Relaxed structures from a DFT study of octafluorocyclobutane adsorbed on bare NiSi(010), in the setting Pnma, whose b is the shortest axis

They can include metastable forms and reference structures, such as a clean host or a free molecule. Learned potentials proposed many of the starting structures, and made any amorphous part.

A slab (C4F8Ni40Si40), relaxed in rev-vdW-DF2 with the first 32 atoms held:
92
Lattice="10.2708 0 0 0 11.1947 0 0 0 28.252" pbc="T T F"
Si 4.219 0.472 5.045
Si 9.354 0.472 5.045
Si 1.651 2.326 5.045
Si 6.787 2.326 5.045
Ni 5.093 3.853 5.045
Ni 10.229 3.853 5.045
Ni 2.526 4.543 5.045
Ni 7.661 4.543 5.045
Si 4.219 6.07 5.045
Si 9.354 6.07 5.045
Si 1.651 7.924 5.045
Si 6.787 7.924 5.045
Ni 5.093 9.451 5.045
Ni 10.229 9.451 5.045
Ni 2.526 10.139 5.045
Ni 7.661 10.139 5.045
Ni 2.609 1.055 6.734
Ni 7.745 1.055 6.734
Ni 0.041 1.744 6.734
Ni 5.177 1.744 6.734
Si 3.484 3.271 6.734
Si 8.62 3.271 6.734
Si 0.916 5.125 6.734
Si 6.052 5.125 6.734
Ni 2.609 6.652 6.734
Ni 7.745 6.652 6.734
Ni 0.041 7.341 6.734
Ni 5.177 7.341 6.734
Si 3.484 8.869 6.734
Si 8.62 8.869 6.734
Si 0.916 10.723 6.734
Si 6.052 10.723 6.734
Si 4.206 5.908 8.267
Si 9.336 5.892 8.261
Si 1.64 8.099 8.266
Si 6.768 8.091 8.26
Ni 5.076 3.756 8.442
Ni 10.203 3.754 8.448
Ni 2.493 4.436 8.434
Ni 5.056 9.561 8.425
Ni 2.502 10.244 8.448
Ni 7.636 10.235 8.445
Si 4.197 0.587 8.511
Si 9.32 0.568 8.474
Si 1.627 2.224 8.484
Si 6.757 2.209 8.504
Ni 7.622 4.418 8.455
Ni 10.193 9.568 8.451
Ni 2.602 6.685 9.708
Ni 7.734 6.676 9.694
Ni 0.033 7.314 9.691
Ni 5.166 7.323 9.712
Si 0.893 5.213 9.979
Si 6.024 5.208 9.985
Si 3.464 8.803 9.988
Si 8.596 8.779 9.978
Ni 2.567 1.101 10.314
Ni 7.725 1.096 10.321
Ni 10.264 1.698 10.26
Si 3.562 3.339 10.252
Si 8.617 3.314 10.286
Si 0.924 10.665 10.288
Si 6.101 10.654 10.253
Ni 5.16 1.686 10.371
Si 1.582 2.796 11.626
Ni 2.51 4.973 11.571
Ni 7.61 4.979 11.589
Ni 5.071 9.023 11.601
Ni 10.177 8.998 11.591
Si 4.17 0.033 11.731
Ni 5.038 4.234 11.704
Ni 10.146 4.23 11.676
Si 4.323 6.468 11.706
Si 9.434 6.466 11.684
Si 6.889 7.526 11.699
Si 1.748 7.551 11.687
Ni 2.457 9.787 11.693
Ni 7.601 9.76 11.682
Si 9.297 0.068 11.822
Si 6.729 2.713 11.853
F 9.676 0.668 13.283
F 7.036 2.135 13.337
F 2.279 1.313 14.446
F 4.248 3.175 14.498
F 10.197 3.433 14.973
F 2.253 5.628 15.041
C 1.225 3.397 15.164
C 2.206 4.322 15.193
C 2.149 2.242 15.439
C 3.299 3.329 15.469
F 1.961 1.566 16.599
F 3.952 3.449 16.651

A slab (C4F8Ni40Si40), relaxed in vdW-DF2 with the first 32 atoms held:
92
Lattice="10.5823 0 0 0 11.5342 0 0 0 29.1088" pbc="T T F"
Si 4.347 0.486 5.198
Si 9.638 0.486 5.198
Si 1.701 2.396 5.198
Si 6.992 2.396 5.198
Ni 5.248 3.97 5.198
Ni 10.54 3.97 5.198
Ni 2.602 4.68 5.198
Ni 7.894 4.68 5.198
Si 4.347 6.254 5.198
Si 9.638 6.254 5.198
Si 1.701 8.164 5.198
Si 6.992 8.164 5.198
Ni 5.248 9.738 5.198
Ni 10.54 9.738 5.198
Ni 2.602 10.447 5.198
Ni 7.894 10.447 5.198
Ni 2.688 1.087 6.938
Ni 7.98 1.087 6.938
Ni 0.043 1.796 6.938
Ni 5.334 1.796 6.938
Si 3.59 3.37 6.938
Si 8.881 3.37 6.938
Si 0.944 5.28 6.938
Si 6.236 5.28 6.938
Ni 2.688 6.854 6.938
Ni 7.98 6.854 6.938
Ni 0.043 7.564 6.938
Ni 5.334 7.564 6.938
Si 3.59 9.138 6.938
Si 8.881 9.138 6.938
Si 0.944 11.048 6.938
Si 6.236 11.048 6.938
Si 9.594 0.48 8.648
Si 1.672 2.405 8.644
Si 4.309 6.215 8.617
Si 9.603 6.201 8.621
Si 1.669 8.217 8.625
Si 6.956 8.208 8.614
Si 4.332 0.496 8.679
Si 6.961 2.379 8.684
Ni 5.258 3.974 8.664
Ni 10.544 3.98 8.653
Ni 2.605 4.639 8.656
Ni 7.894 4.617 8.701
Ni 5.248 9.787 8.655
Ni 10.541 9.793 8.702
Ni 2.611 10.447 8.652
Ni 7.896 10.437 8.667
Si 0.957 5.349 10.349
Si 6.211 5.365 10.34
Ni 2.658 6.916 10.315
Ni 7.94 6.885 10.299
Ni 0.011 7.509 10.311
Ni 5.293 7.536 10.293
Si 8.864 9.043 10.342
Ni 2.672 1.139 10.399
Ni 0.016 1.741 10.378
Si 3.64 3.327 10.396
Si 8.911 3.304 10.434
Si 3.595 9.097 10.354
Si 0.981 11.111 10.437
Si 6.266 11.088 10.412
Ni 7.963 1.147 10.493
Ni 5.327 1.734 10.512
Ni 7.837 4.707 11.833
Ni 10.501 9.687 11.819
Ni 5.202 4.092 11.903
Ni 10.516 4.061 11.897
Ni 2.611 4.732 11.853
Ni 5.228 9.705 11.889
Ni 7.851 10.325 11.89
Ni 2.575 10.368 11.929
Si 1.685 2.617 11.958
Si 9.596 6.185 12.035
Si 1.681 8.227 12.046
Si 4.308 0.301 12.079
Si 9.59 0.285 12.086
Si 6.918 2.575 12.149
Si 4.348 6.245 12.078
Si 6.966 8.189 12.068
F 9.899 0.979 13.542
F 7.092 1.905 13.636
F 4.198 2.538 14.894
F 2.043 0.832 15.021
F 2.428 5.195 15.355
F 10.483 3.217 15.5
C 2.27 3.893 15.598
C 1.212 3.064 15.654
C 3.287 2.823 15.899
C 2.037 1.838 15.968
F 4.004 2.953 17.064
F 1.825 1.243 17.189
